Relaxed structures from a DFT study of an O vacancy holding one H in amorphous InGaZnO4 (cooled at 270 K/ps)

They can include metastable forms and reference structures, such as a clean host or a free molecule. Learned potentials proposed many of the starting structures, and made any amorphous part.

A periodic cell (24 Ga, 24 In, 96 O and 24 Zn atoms), relaxed in r2SCAN:
168
Lattice="12.8664 0 0 0 12.8664 0 0 0 12.8664" pbc="T T T"
O 3.869 6.827 0.016
Zn 2.378 5.605 0.051
O 0.493 6.117 0.094
O 11.166 11.657 0.148
In 6.946 0.237 0.157
O 6.66 6.841 0.385
Zn 9.568 10.636 0.625
O 9.71 6.644 0.668
Ga 3.358 8.814 0.711
Zn 9.132 2.975 0.884
O 11.635 4.227 0.904
Zn 10.86 0.553 0.982
Zn 8.075 8.05 1.13
O 1.545 8.629 1.056
O 5.196 1.196 1.241
O 8.052 11.696 1.214
O 5.259 4.061 1.289
In 12.848 10.202 1.3
In 3.599 2.659 1.386
O 2.06 4.144 1.377
O 3.706 10.855 1.375
O 12.662 1.41 1.542
O 7.9 1.594 1.546
Ga 0.269 3.266 1.461
O 2.449 0.878 1.693
Ga 10.663 5.557 1.83
Zn 5.221 6.299 1.803
Zn 6.354 2.509 2.149
Zn 4.138 12.653 2.07
O 4.312 8.258 2.194
O 10.887 9.853 2.16
O 9.254 4.405 2.295
Zn 8.31 12.851 2.709
O 10.322 0.251 2.852
O 8.238 8.512 3.008
In 4.639 10.143 3.148
O 0.329 11.419 3.075
In 0.931 0.639 3.23
Ga 2.226 4.643 3.217
O 3.857 5.74 3.189
O 11.22 6.727 3.181
O 6.658 6.268 3.314
Zn 11.218 11.488 3.291
O 0.578 3.538 3.38
Ga 7.931 4.908 3.448
O 1.372 6.282 3.548
O 5.388 12.014 3.494
O 3.498 3.208 3.605
O 6.728 3.49 3.712
In 10.198 8.622 3.696
In 3.03 7.567 3.883
Zn 5.04 4.504 4.104
Ga 6.971 7.907 4.226
O 2.875 9.743 4.327
Ga 12.666 6.739 4.376
O 8.147 0.582 4.527
O 5.493 8.902 4.598
Zn 1.079 10.382 4.606
O 12.37 1.238 4.738
In 10.243 1.279 4.726
O 2.234 0.513 4.843
O 10.555 10.571 4.818
Ga 12.577 3.355 5.045
O 0.179 8.494 4.979
Zn 3.54 1.898 5.068
Zn 7.213 2.258 5.117
O 10.682 3.28 5.086
O 8.487 5.149 5.152
In 6.177 12.309 5.444
O 5.452 1.435 5.47
O 12.5 5.311 5.605
O 10.464 8.129 5.733
O 7.54 10.789 5.849
O 5.609 4.951 5.918
O 3.1 7.489 5.942
O 7.597 7.622 5.967
Zn 9.25 11.578 5.966
In 4.05 9.367 6.239
O 0.233 11.344 6.201
Ga 11.434 9.732 6.288
In 0.782 0.612 6.396
O 0.939 2.789 6.374
Ga 9.53 4.131 6.364
Ga 7.14 5.872 6.442
O 4.569 11.437 6.584
O 9.92 0.464 6.684
O 8.261 2.804 6.676
Zn 1.378 8.068 6.657
O 3.66 2.818 6.86
Ga 9.441 7.379 7.048
Ga 4.588 4.497 7.359
Ga 12.335 5.508 7.439
O 7.043 0.38 7.486
O 8.714 5.665 7.499
In 7.334 9.653 7.516
O 10.322 10.769 7.468
In 5.441 1.708 7.599
O 12.611 9.248 7.623
Ga 8.593 1.306 7.747
O 5.465 8.903 7.712
O 2.427 9.594 7.688
Ga 2.032 3.343 7.82
O 10.844 4.093 7.754
Ga 0.955 10.723 7.873
O 0.731 6.822 8.016
O 1.962 12.446 8.006
O 3.002 4.945 8.071
O 10.99 6.726 8.077
Zn 11.066 12.51 8.102
O 12.353 1.147 8.183
O 6.06 6.118 8.211
Ga 3.796 11.896 8.182
O 8.8 8.482 8.359
O 0.433 4.275 8.531
O 5.636 3.52 8.597
Ga 12.02 2.917 8.656
O 4.462 0.577 8.964
Ga 5.273 7.632 8.953
In 12.24 8.007 9.277
Zn 9.644 10.336 9.291
O 9.226 1.534 9.449
O 2.046 2.304 9.436
Ga 6.629 4.836 9.425
In 9.841 5.483 9.454
In 2.063 6.141 9.453
O 3.605 7.476 9.597
O 7.584 10.354 9.62
O 4.145 10.791 9.589
Zn 1.426 0.4 9.732
O 8.262 4.189 9.751
O 0.88 10.634 9.771
In 2.658 9.351 9.971
O 10.667 11.972 9.956
O 10.929 9.245 10.309
O 11.459 3.185 10.411
Zn 5.881 10.756 10.42
Zn 7.948 8.593 10.543
O 1.111 7.856 10.61
O 6.015 8.156 10.602
O 11.454 6.204 10.734
In 10.864 1.091 10.761
Zn 8.311 2.576 10.839
O 8.774 6.828 10.819
O 12.805 0.347 11.019
In 4.625 0.841 10.997
O 5.679 5.283 10.977
Ga 2.242 3.076 11.08
O 1.901 4.88 11.075
In 12.194 11.016 11.19
O 2.702 0.156 11.442
O 6.546 1.783 11.442
In 12.47 4.608 11.699
Ga 5.401 6.943 11.844
O 5.609 12.039 11.832
O 3.86 2.721 11.941
In 10.422 7.851 11.904
O 3.489 9.505 11.9
In 5.87 3.632 12.241
O 0.865 2.775 12.353
Zn 8.231 5.784 12.395
Ga 0.694 7.832 12.449
Zn 3.053 11.322 12.395
O 9.903 1.615 12.522
O 7.987 3.908 12.458
O 8.78 9.124 12.513
O 12.114 8.947 12.578
In 1.054 0.599 12.799
O 1.02 11.339 12.778

A periodic cell (24 Ga, 1 H, 24 In, 95 O and 24 Zn atoms, charge +1), relaxed in r2SCAN:
168
Lattice="12.8664 0 0 0 12.8664 0 0 0 12.8664" pbc="T T T"
Zn 2.383 5.64 0.057
O 0.49 6.116 0.099
In 6.953 0.226 0.15
O 11.187 11.632 0.166
O 6.628 6.81 0.425
Zn 9.563 10.62 0.64
O 9.693 6.631 0.674
Ga 3.352 8.81 0.715
Zn 9.134 2.956 0.891
O 11.64 4.222 0.902
Zn 10.88 0.544 0.986
O 1.547 8.668 0.991
Zn 8.08 8.033 1.144
O 5.201 1.171 1.236
O 3.807 10.716 1.207
O 8.052 11.688 1.211
O 5.255 4.054 1.3
In 12.804 10.218 1.276
In 3.6 2.627 1.389
O 2.09 4.147 1.36
O 12.691 1.4 1.534
Ga 0.28 3.265 1.451
O 7.897 1.58 1.551
O 2.473 0.805 1.675
Ga 10.659 5.545 1.832
Zn 5.293 6.264 1.892
Zn 4.147 12.596 2.023
Zn 6.354 2.493 2.157
O 4.303 8.197 2.191
O 10.869 9.851 2.17
O 9.261 4.383 2.301
Zn 8.329 12.841 2.704
O 10.335 0.253 2.85
O 8.236 8.509 3.019
In 4.648 10.078 3.126
O 0.327 11.404 3.059
In 0.94 0.621 3.225
Ga 2.245 4.622 3.207
O 3.887 5.711 3.22
O 11.22 6.717 3.177
Zn 11.217 11.484 3.307
O 0.595 3.529 3.366
O 6.696 6.251 3.35
Ga 7.955 4.877 3.473
O 1.39 6.261 3.517
O 5.325 11.963 3.472
O 3.502 3.174 3.598
O 6.742 3.464 3.729
In 10.201 8.613 3.703
In 3.036 7.535 3.908
Zn 5.044 4.448 4.138
Ga 6.988 7.898 4.246
Ga 12.683 6.717 4.348
O 2.877 9.725 4.298
O 8.158 0.535 4.535
O 5.486 8.867 4.604
Zn 1.063 10.345 4.586
O 12.38 1.246 4.726
In 10.254 1.285 4.717
O 2.233 0.498 4.841
O 10.517 10.586 4.823
O 0.208 8.461 4.943
Ga 12.588 3.352 5.035
Zn 3.535 1.878 5.075
Zn 7.218 2.209 5.124
O 10.691 3.285 5.078
O 8.509 5.166 5.167
In 6.128 12.276 5.44
O 5.444 1.402 5.466
O 12.524 5.306 5.6
O 10.452 8.143 5.743
O 7.507 10.777 5.832
O 5.62 4.939 5.936
Zn 9.194 11.632 5.944
O 3.088 7.493 5.967
O 7.587 7.625 5.997
In 4.044 9.36 6.237
O 0.214 11.355 6.175
Ga 11.359 9.769 6.31
In 0.777 0.615 6.387
O 0.943 2.786 6.376
Ga 9.538 4.124 6.363
Ga 7.146 5.861 6.457
Zn 1.342 8.067 6.634
O 4.543 11.42 6.619
O 9.924 0.494 6.683
O 8.255 2.811 6.668
O 3.668 2.808 6.865
Ga 9.449 7.364 7.058
Ga 4.594 4.49 7.375
Ga 12.342 5.508 7.434
O 7.047 0.383 7.483
O 8.708 5.659 7.517
In 7.344 9.604 7.478
O 10.262 10.804 7.47
In 5.433 1.69 7.609
O 12.576 9.255 7.594
Ga 8.588 1.321 7.747
O 2.402 9.623 7.679
Ga 2.035 3.344 7.818
O 10.849 4.092 7.75
O 5.444 8.939 7.751
Ga 0.912 10.741 7.84
O 0.725 6.84 8.024
O 1.944 12.444 8.015
O 3.003 4.948 8.067
O 10.992 6.714 8.077
Zn 11.038 12.534 8.108
O 12.366 1.148 8.204
O 6.04 6.126 8.237
Ga 3.762 11.866 8.22
O 8.81 8.471 8.368
O 0.44 4.282 8.534
O 5.629 3.508 8.616
Ga 12.021 2.924 8.656
O 4.488 0.526 8.979
Ga 5.263 7.647 8.975
In 12.216 8.019 9.266
Zn 9.62 10.348 9.293
O 9.226 1.55 9.448
O 2.065 2.315 9.443
Ga 6.609 4.837 9.443
In 2.059 6.136 9.449
In 9.831 5.479 9.461
O 3.577 7.514 9.593
O 7.578 10.344 9.593
Zn 1.376 0.444 9.705
O 0.829 10.618 9.743
O 4.083 10.786 9.7
O 8.244 4.198 9.768
In 2.579 9.345 9.878
O 10.645 11.987 9.96
O 10.912 9.254 10.309
O 11.457 3.197 10.411
Zn 5.921 10.835 10.357
O 1.102 7.878 10.61
O 5.98 8.175 10.639
Zn 7.923 8.596 10.553
O 11.443 6.213 10.739
In 10.858 1.109 10.764
Zn 8.292 2.573 10.83
O 8.744 6.823 10.828
O 12.792 0.342 11.023
In 4.612 0.841 11.009
O 5.648 5.275 11.002
Ga 2.248 3.094 11.087
O 1.927 4.9 11.088
In 12.161 11.017 11.174
O 2.696 0.123 11.426
O 6.542 1.769 11.443
In 12.46 4.612 11.705
O 5.601 12.026 11.825
Ga 5.412 6.928 11.868
In 10.394 7.846 11.9
H 3.244 9.531 11.895
O 3.857 2.705 11.952
O 0.869 2.775 12.35
In 5.872 3.614 12.255
Zn 2.999 11.26 12.312
Zn 8.234 5.761 12.404
Ga 0.658 7.825 12.44
O 9.915 1.6 12.539
O 7.983 3.891 12.467
O 8.756 9.114 12.521
O 12.08 8.931 12.587
O 3.764 7.031 12.726
O 1.032 11.309 12.744
In 1.062 0.588 12.784

A periodic cell (24 Ga, 1 H, 24 In, 95 O and 24 Zn atoms, charge +1), relaxed in HSE06:
168
Lattice="12.8664 0 0 0 12.8664 0 0 0 12.8664" pbc="T T T"
Zn 2.38 5.628 0.037
O 0.499 6.113 0.059
In 6.94 0.237 0.153
O 11.185 11.614 0.16
O 6.618 6.808 0.434
Zn 9.551 10.629 0.64
O 9.694 6.623 0.665
Ga 3.336 8.787 0.736
Zn 9.128 2.959 0.877
O 11.664 4.238 0.91
Zn 10.916 0.532 0.991
O 1.528 8.679 0.96
O 5.2 1.156 1.244
Zn 8.095 8.004 1.16
O 3.818 10.667 1.188
O 8.053 11.716 1.198
O 5.253 4.022 1.295
In 12.78 10.216 1.258
In 3.603 2.605 1.385
O 2.109 4.133 1.356
O 12.725 1.398 1.532
O 7.887 1.589 1.536
Ga 0.293 3.266 1.452
O 2.481 0.791 1.672
Ga 10.659 5.546 1.831
Zn 5.302 6.27 1.923
Zn 4.149 12.572 2.011
Zn 6.352 2.496 2.164
O 4.267 8.171 2.221
O 10.874 9.851 2.187
O 9.263 4.389 2.3
Zn 8.365 0.005 2.688
O 10.364 0.257 2.857
O 8.258 8.495 3.032
O 0.334 11.389 3.047
In 4.617 10.051 3.135
In 0.949 0.598 3.217
Ga 2.267 4.602 3.199
O 3.9 5.695 3.243
O 11.23 6.718 3.172
Zn 11.229 11.477 3.323
O 0.61 3.527 3.363
O 6.717 6.247 3.358
Ga 7.966 4.864 3.487
O 1.407 6.235 3.51
O 5.288 11.929 3.481
O 3.517 3.158 3.589
O 6.758 3.451 3.745
In 10.214 8.614 3.706
In 3.028 7.506 3.934
Zn 5.057 4.431 4.153
Ga 12.698 6.695 4.331
Ga 6.998 7.897 4.25
O 2.878 9.696 4.314
O 8.201 0.533 4.536
O 5.508 8.881 4.601
Zn 1.054 10.317 4.581
O 12.395 1.236 4.716
In 10.281 1.285 4.722
O 2.228 0.499 4.834
O 10.495 10.606 4.836
O 0.261 8.417 4.928
Ga 12.609 3.348 5.031
Zn 3.533 1.875 5.079
Zn 7.227 2.173 5.14
O 10.713 3.273 5.082
O 8.532 5.165 5.172
In 6.07 12.247 5.439
O 5.447 1.372 5.483
O 12.53 5.301 5.596
O 10.462 8.166 5.733
O 5.633 4.939 5.949
O 7.475 10.815 5.889
Zn 9.161 11.679 5.941
O 3.115 7.481 5.977
O 7.596 7.614 5.991
In 4.05 9.342 6.246
O 0.217 11.36 6.172
Ga 11.309 9.807 6.338
In 0.78 0.608 6.374
O 0.965 2.772 6.362
Ga 9.556 4.119 6.359
Ga 7.159 5.855 6.456
Zn 1.351 8.054 6.628
O 4.515 11.403 6.623
O 9.923 0.53 6.69
O 8.262 2.829 6.67
O 3.685 2.813 6.866
Ga 9.451 7.378 7.035
Ga 4.601 4.496 7.382
Ga 12.336 5.511 7.428
O 7.051 0.427 7.517
O 8.715 5.679 7.513
In 7.344 9.607 7.502
O 10.235 10.851 7.477
In 5.429 1.694 7.623
O 12.546 9.274 7.585
O 5.457 8.925 7.747
O 2.384 9.607 7.667
Ga 8.593 1.353 7.758
Ga 2.04 3.345 7.809
O 10.851 4.104 7.75
Ga 0.906 10.734 7.829
O 0.714 6.843 8.023
O 1.934 12.44 8.012
O 3.005 4.946 8.062
O 10.992 6.723 8.072
Zn 11.021 12.57 8.123
O 12.376 1.162 8.193
O 6.026 6.125 8.248
Ga 3.745 11.872 8.22
O 8.844 8.508 8.328
O 0.443 4.28 8.505
O 5.631 3.511 8.617
Ga 12.024 2.934 8.653
O 4.484 0.524 8.981
Ga 5.25 7.647 8.979
In 12.21 8.036 9.247
Zn 9.625 10.347 9.294
O 2.069 2.324 9.438
In 9.803 5.534 9.448
In 2.055 6.139 9.431
O 9.242 1.576 9.456
Ga 6.591 4.845 9.453
O 3.557 7.524 9.572
O 7.573 10.327 9.612
Zn 1.357 0.466 9.69
O 0.816 10.613 9.733
O 4.078 10.772 9.67
O 8.237 4.241 9.775
In 2.564 9.348 9.868
O 10.643 12.008 9.974
O 10.923 9.257 10.315
Zn 5.907 10.858 10.343
O 11.501 3.179 10.415
O 1.079 7.879 10.588
O 5.959 8.155 10.648
Zn 7.885 8.633 10.648
O 11.409 6.194 10.743
In 10.86 1.125 10.78
Zn 8.27 2.596 10.806
O 8.734 6.855 10.831
O 12.79 0.351 11.028
In 4.601 0.838 11.009
O 5.645 5.266 11.022
Ga 2.251 3.101 11.08
O 1.944 4.903 11.062
In 12.158 11.04 11.162
O 2.698 0.114 11.434
O 6.532 1.776 11.444
In 12.445 4.611 11.706
O 5.616 12.05 11.81
O 3.854 2.694 11.947
Ga 5.403 6.92 11.882
In 10.391 7.842 11.892
H 3.193 9.532 11.85
O 0.881 2.784 12.348
In 5.868 3.604 12.258
Zn 2.952 11.234 12.311
Zn 8.23 5.763 12.392
Ga 0.646 7.826 12.416
O 7.973 3.892 12.456
O 8.757 9.105 12.538
O 9.967 1.611 12.564
O 12.06 8.905 12.6
O 3.756 7.048 12.725
O 1.003 11.325 12.75
In 1.074 0.599 12.773

A periodic cell (24 Ga, 24 In, 96 O and 24 Zn atoms), relaxed in HSE06:
168
Lattice="12.8664 0 0 0 12.8664 0 0 0 12.8664" pbc="T T T"
Zn 2.382 5.594 0.036
O 3.877 6.814 0.024
O 0.507 6.119 0.063
In 6.925 0.241 0.163
O 11.175 11.635 0.151
O 6.665 6.832 0.388
Zn 9.559 10.641 0.624
O 9.72 6.635 0.656
Ga 3.337 8.836 0.719
Zn 9.126 2.973 0.87
O 11.663 4.244 0.91
Zn 10.895 0.538 0.989
O 1.524 8.644 1.037
Zn 8.099 8.02 1.143
O 8.053 11.721 1.199
O 5.194 1.178 1.252
O 5.258 4.024 1.283
In 12.827 10.206 1.281
In 3.603 2.639 1.382
O 2.077 4.128 1.372
O 3.716 10.828 1.37
O 12.694 1.408 1.542
O 7.889 1.597 1.53
Ga 0.283 3.266 1.463
O 2.455 0.868 1.694
Ga 10.665 5.557 1.829
Zn 5.213 6.324 1.813
Zn 4.136 12.632 2.071
Zn 6.352 2.507 2.155
O 4.273 8.251 2.202
O 10.896 9.849 2.181
O 9.255 4.411 2.289
Zn 8.344 0.011 2.693
O 10.347 0.255 2.861
O 8.262 8.492 3.021
O 0.336 11.407 3.066
In 0.939 0.619 3.226
Ga 2.249 4.626 3.206
O 3.871 5.733 3.2
O 11.226 6.726 3.179
In 4.611 10.121 3.161
O 6.673 6.261 3.313
Zn 11.23 11.482 3.308
O 0.593 3.536 3.377
Ga 7.94 4.897 3.457
O 1.392 6.257 3.537
O 5.353 11.984 3.514
O 3.514 3.199 3.598
O 6.745 3.476 3.725
In 10.213 8.624 3.706
In 3.024 7.547 3.898
Zn 5.058 4.502 4.107
Ga 6.979 7.9 4.225
O 2.875 9.719 4.342
Ga 12.685 6.717 4.354
O 8.181 0.573 4.53
O 5.507 8.903 4.59
Zn 1.063 10.347 4.602
O 12.382 1.229 4.73
In 10.264 1.281 4.729
O 2.226 0.519 4.84
O 10.531 10.597 4.835
Ga 12.596 3.352 5.041
O 0.232 8.446 4.959
Zn 3.536 1.901 5.071
Zn 7.219 2.225 5.13
O 10.702 3.271 5.09
O 8.506 5.148 5.152
O 5.451 1.409 5.487
In 6.126 12.286 5.451
O 12.508 5.307 5.6
O 10.469 8.164 5.734
O 5.621 4.952 5.926
O 3.123 7.478 5.944
O 7.506 10.821 5.906
O 7.605 7.609 5.957
Zn 9.211 11.629 5.963
In 4.055 9.347 6.245
O 0.228 11.347 6.201
Ga 11.375 9.785 6.327
In 0.779 0.605 6.387
O 0.956 2.775 6.364
Ga 9.546 4.13 6.358
Ga 7.152 5.866 6.438
Zn 1.383 8.056 6.643
O 4.545 11.418 6.595
O 9.916 0.501 6.69
O 8.267 2.822 6.675
O 3.672 2.822 6.861
Ga 9.439 7.395 7.031
Ga 4.596 4.5 7.361
Ga 12.331 5.514 7.431
O 7.045 0.42 7.512
O 8.722 5.682 7.491
In 7.331 9.659 7.545
O 10.282 10.82 7.482
In 5.43 1.705 7.611
O 12.576 9.266 7.615
O 5.474 8.891 7.712
O 2.409 9.584 7.674
Ga 8.593 1.339 7.754
Ga 2.036 3.345 7.811
O 10.846 4.105 7.753
Ga 0.947 10.715 7.865
O 0.722 6.829 8.013
O 1.948 12.44 8.007
O 3.007 4.941 8.068
O 10.991 6.736 8.071
Zn 11.04 12.551 8.123
O 12.36 1.162 8.174
O 6.05 6.112 8.217
Ga 3.773 11.89 8.187
O 8.819 8.51 8.33
O 0.437 4.276 8.501
O 5.641 3.517 8.59
Ga 12.023 2.929 8.651
O 4.461 0.562 8.967
Ga 5.263 7.625 8.955
In 12.236 8.022 9.262
Zn 9.646 10.338 9.301
O 2.053 2.315 9.431
Ga 6.618 4.835 9.426
In 9.822 5.529 9.44
In 2.056 6.14 9.435
O 9.241 1.554 9.455
O 3.583 7.483 9.566
O 7.573 10.341 9.641
O 4.13 10.774 9.579
Zn 1.413 0.425 9.723
O 8.261 4.224 9.749
O 0.867 10.617 9.765
In 2.643 9.343 9.964
O 10.667 11.992 9.976
O 10.936 9.245 10.311
O 11.501 3.172 10.413
Zn 5.866 10.789 10.408
O 1.093 7.854 10.594
O 5.997 8.122 10.609
Zn 7.913 8.616 10.622
O 11.431 6.188 10.734
In 10.871 1.111 10.776
Zn 8.291 2.594 10.813
O 8.773 6.85 10.819
O 12.804 0.353 11.025
In 4.615 0.849 10.995
O 5.681 5.263 10.988
Ga 2.242 3.083 11.075
O 1.903 4.882 11.051
In 12.195 11.034 11.183
O 2.701 0.16 11.443
O 6.537 1.785 11.443
In 12.465 4.612 11.7
O 5.606 12.063 11.822
O 3.859 2.716 11.934
Ga 5.402 6.918 11.857
In 10.423 7.848 11.893
O 3.45 9.496 11.895
In 5.871 3.621 12.245
O 0.877 2.78 12.352
O 7.983 3.903 12.442
Zn 8.238 5.779 12.384
Ga 0.686 7.837 12.434
Zn 3.025 11.313 12.389
O 9.957 1.622 12.548
O 8.784 9.113 12.525
O 12.1 8.933 12.581
In 1.064 0.609 12.791
O 1.005 11.355 12.781

A periodic cell (24 Ga, 1 H, 24 In, 95 O and 24 Zn atoms, net moment 1 μB), relaxed in r2SCAN:
168
Lattice="12.8664 0 0 0 12.8664 0 0 0 12.8664" pbc="T T T"
Zn 2.374 5.536 0.031
O 0.517 6.122 0.065
O 3.918 6.65 0.132
O 11.143 11.658 0.136
In 6.978 0.292 0.211
O 6.728 6.747 0.394
Ga 3.534 8.513 0.534
O 9.709 6.61 0.637
Zn 9.573 10.614 0.635
O 1.715 8.675 0.829
Zn 9.073 2.956 0.938
O 11.623 4.257 0.876
Zn 10.711 0.497 1.059
Zn 8.108 7.991 1.122
O 8.066 11.697 1.137
O 5.281 4.005 1.348
In 0.029 10.187 1.273
Zn 4.097 12.468 1.296
O 5.179 1.207 1.43
Ga 0.248 3.32 1.446
O 2.072 4.129 1.404
O 2.427 0.804 1.527
O 12.595 1.471 1.529
In 3.594 2.62 1.476
O 7.91 1.554 1.662
Zn 5.354 6.025 1.738
Ga 10.632 5.546 1.815
O 4.189 8.603 2.226
O 10.971 9.819 2.163
Zn 6.37 2.456 2.274
O 9.262 4.383 2.342
Zn 8.078 12.679 2.835
O 10.233 0.101 2.897
O 8.275 8.505 2.998
O 0.438 11.487 2.997
In 0.929 0.728 3.13
In 4.806 10.427 3.107
Ga 2.242 4.708 3.224
O 3.912 5.8 3.165
O 11.203 6.693 3.17
O 6.7 6.245 3.316
Zn 11.334 11.455 3.298
O 0.554 3.596 3.358
Ga 7.969 4.9 3.517
O 6.236 11.842 3.529
O 1.451 6.356 3.619
O 3.458 3.228 3.66
In 10.228 8.615 3.718
O 6.735 3.514 3.764
In 3.193 7.697 3.844
Zn 5.027 4.517 4.116
Ga 6.966 7.924 4.184
Ga 12.651 6.652 4.34
O 3.113 10.095 4.414
O 5.467 8.913 4.485
O 8.151 0.703 4.61
Zn 1.586 11.14 4.631
In 10.23 1.155 4.74
O 12.385 1.229 4.686
O 2.244 0.42 4.755
O 10.696 10.535 4.818
Ga 12.55 3.339 5.006
O 12.851 8.367 5.032
Zn 3.578 1.852 5.089
O 10.672 3.167 5.113
Zn 7.171 2.338 5.213
O 8.513 5.094 5.251
O 5.473 1.363 5.55
In 6.466 12.339 5.546
O 12.432 5.253 5.577
O 10.266 8.226 5.815
O 5.651 4.774 5.914
O 7.459 7.553 5.915
O 3.102 7.709 5.899
Zn 9.448 11.302 6.135
In 4.229 9.477 6.218
Ga 11.664 9.542 6.166
O 7.663 10.78 6.231
O 0.395 11.442 6.159
O 0.994 2.8 6.265
Ga 9.559 4.04 6.345
In 0.796 0.687 6.372
Ga 7.111 5.815 6.458
Zn 1.349 8.025 6.516
O 9.928 0.374 6.745
O 8.251 2.793 6.78
O 3.651 2.715 6.898
O 4.923 11.452 6.907
Ga 9.04 7.733 7.079
Ga 4.626 4.41 7.394
Ga 12.251 5.566 7.402
O 10.79 10.714 7.454
O 8.562 5.985 7.641
O 0.068 9.224 7.559
O 7.074 0.305 7.65
In 5.394 1.597 7.687
O 5.527 8.946 7.749
Ga 8.621 1.263 7.784
Ga 2.002 3.368 7.75
O 10.744 4.17 7.781
O 2.719 10.008 7.78
O 2.978 4.959 7.891
O 0.77 6.78 7.921
Ga 1.022 10.838 7.858
O 10.971 6.843 8.042
O 1.968 12.584 8.016
O 5.86 5.942 8.123
In 6.903 10.467 8.122
Zn 11.176 12.535 8.115
O 12.375 1.234 8.176
Ga 3.734 11.779 8.335
O 0.37 4.285 8.444
O 8.573 8.954 8.437
Ga 11.937 2.984 8.692
O 5.599 3.419 8.691
Ga 5.331 7.561 8.84
O 4.48 0.467 9.079
Zn 9.876 10.232 9.115
In 12.297 7.981 9.203
O 2.046 2.423 9.401
In 9.767 5.633 9.387
In 2.082 6.061 9.37
O 9.193 1.603 9.486
Ga 6.517 4.844 9.494
O 3.639 7.43 9.513
Zn 1.232 0.637 9.61
O 8.2 4.302 9.79
In 2.656 9.212 9.816
O 0.889 10.71 9.786
O 10.556 11.953 9.903
O 3.956 10.895 9.996
O 7.107 10.54 10.177
O 11.053 9.236 10.29
O 11.431 3.164 10.445
O 6.302 7.714 10.354
O 1.138 7.784 10.515
Zn 7.933 8.747 10.585
O 11.486 6.212 10.686
In 10.744 1.085 10.807
Zn 8.244 2.655 10.819
O 8.857 6.924 10.822
O 12.678 0.361 10.969
O 1.94 4.88 11.04
O 5.581 5.249 11.05
In 4.543 0.808 11.081
Ga 2.258 3.071 11.094
In 12.092 11.03 11.165
O 2.496 0.361 11.293
Zn 5.501 10.48 11.253
Zn 2.389 11.295 11.41
O 6.513 1.693 11.494
In 12.438 4.625 11.676
H 2.621 9.65 11.71
Ga 5.474 7.101 11.876
In 10.464 7.84 11.902
O 3.841 2.691 12.014
O 0.834 2.834 12.338
In 5.837 3.612 12.271
Zn 8.243 5.762 12.287
O 4.921 8.941 12.285
Ga 0.731 7.817 12.359
O 5.168 12.125 12.413
O 7.962 3.874 12.465
O 8.827 9.107 12.527
O 9.834 1.582 12.584
O 12.162 8.926 12.578
O 0.945 11.41 12.734
In 0.922 0.67 12.753
